Relaxed crystal structures

Zn2SiO4 (Fd-3m), relaxed in HSE06:
{"group": "Fd-3m", "origin": 2, "cell": {"a": 8.153}, "sites": [["Zn", "16d", 0.5, 0.5, 0.5], ["Si", "8a", 0.125, 0.125, 0.125], ["O", "32e", 0.2424, 0.2424, 0.2424]]}

SiO2 (P6222), relaxed in HSE06:
{"group": "P6_222", "cell": {"a": 5.063, "c": 5.542}, "sites": [["Si", "3c", 0.5, 0, 0], ["O", "6j", 0.2089, 0.4178, 0.5]]}

SiO2 (Ia-3d), relaxed in HSE06:
{"group": "Ia-3d", "cell": {"a": 10.142}, "sites": [["Si", "24d", 0.375, 0, 0.25], ["O", "48g", 0.125, 0.2828, 0.9672]]}
